Relaxed point defects in Ba2Pd9Sb3 (C2/c)

Each is one defect in a periodic cell, named by the atoms that it adds and removes. Nearby atoms may have rearranged, and its site needn't be the most stable one. Unless it was free, the lattice is the bulk crystal's, which may come from another functional.

One interstitial C atom (Ba12CPd54Sb18), relaxed in r2SCAN with the lattice free:
85
Lattice="4.9481 0.0205 -9.9576 9.2815 0.0191 9.9109 12.0297 -12.1142 -9.9728" pbc="T T T"
Sb 15.697 -10.1 -15.003
Pd 13.337 -8.714 -14.923
Pd 18.023 -11.412 -14.379
Pd 20.341 -11.131 -12.501
Pd 14.689 -9.561 -12.5
Ba 17.948 -8.767 -12.493
Pd 11.797 -9.504 -12.371
Pd 13.216 -7.083 -12.388
C 11.286 -7.571 -12.232
Pd 13.214 -11.432 -10.679
Pd 22.735 -11.409 -10.583
Pd 15.629 -7.36 -10.583
Pd 8.544 -3.333 -10.546
Pd 10.859 -7.387 -10.305
Sb 15.573 -10.054 -10.004
Sb 20.347 -10.027 -10.026
Sb 6.142 -1.949 -10.006
Pd 17.929 -11.41 -9.942
Pd 13.229 -8.703 -9.853
Sb 13.329 -5.917 -9.925
Pd 17.958 -8.676 -9.34
Pd 10.883 -4.691 -9.31
Pd 19.343 -10.577 -7.568
Pd 9.43 -6.552 -7.552
Pd 12.274 -6.584 -7.561
Ba 13.262 -11.406 -7.503
Ba 22.587 -11.357 -7.504
Pd 16.498 -10.562 -7.528
Pd 10.865 -8.994 -7.526
Ba 15.539 -7.32 -7.49
Ba 8.388 -3.29 -7.489
Pd 17.925 -8.676 -5.74
Pd 10.8 -4.65 -5.721
Pd 3.676 -0.623 -5.688
Pd 13.178 -8.736 -5.627
Pd 6.077 -4.75 -5.592
Pd 17.879 -11.411 -5.141
Sb 20.257 -10.083 -5.086
Pd 10.797 -7.386 -5.134
Sb 13.142 -6.027 -5.054
Sb 15.499 -10.052 -5.039
Sb 17.892 -6.057 -5.037
Sb 8.432 -6.017 -5.04
Pd 15.5 -4.671 -4.97
Sb 6.04 -2.005 -5.015
Sb 10.773 -2.019 -5.044
Pd 8.389 -0.649 -4.911
Pd 15.487 -7.411 -4.358
Pd 13.11 -3.334 -4.435
Pd 22.577 -11.433 -4.335
Pd 20.199 -7.408 -4.276
Pd 8.39 -3.396 -4.339
Ba 17.774 -8.821 -2.574
Pd 14.011 -5.525 -2.551
Pd 16.846 -5.497 -2.573
Ba 10.808 -4.696 -2.547
Ba 5.854 -4.63 -2.512
Pd 15.422 -3.039 -2.548
Pd 6.904 -1.468 -2.504
Pd 9.769 -1.483 -2.543
Ba 3.676 -0.702 -2.529
Ba 13 -0.709 -2.516
Pd 15.426 -7.422 -0.737
Pd 8.307 -3.366 -0.725
Pd 15.431 -4.68 -0.168
Sb 13.045 -6.075 -0.058
Sb 17.777 -6.02 -0.099
Pd 8.31 -0.64 -0.126
Sb 20.114 -10.192 0.045
Pd 13.045 -3.336 0.011
Sb 5.926 -2.035 0.004
Sb 10.667 -1.991 -0.048
Pd 17.787 -8.715 0.521
Pd 10.691 -4.669 0.581
Pd 3.511 -0.646 0.551
Pd 13.031 -0.652 0.679
Ba 15.434 -7.324 2.392
Pd 13.024 -4.978 2.426
Ba 8.31 -3.259 2.441
Pd 14.439 -2.508 2.403
Pd 11.56 -2.504 2.45
Pd 5.864 -0.922 2.451
Pd 8.242 -0.66 4.364
Pd 12.974 -3.343 4.803
Sb 10.578 -1.96 4.952
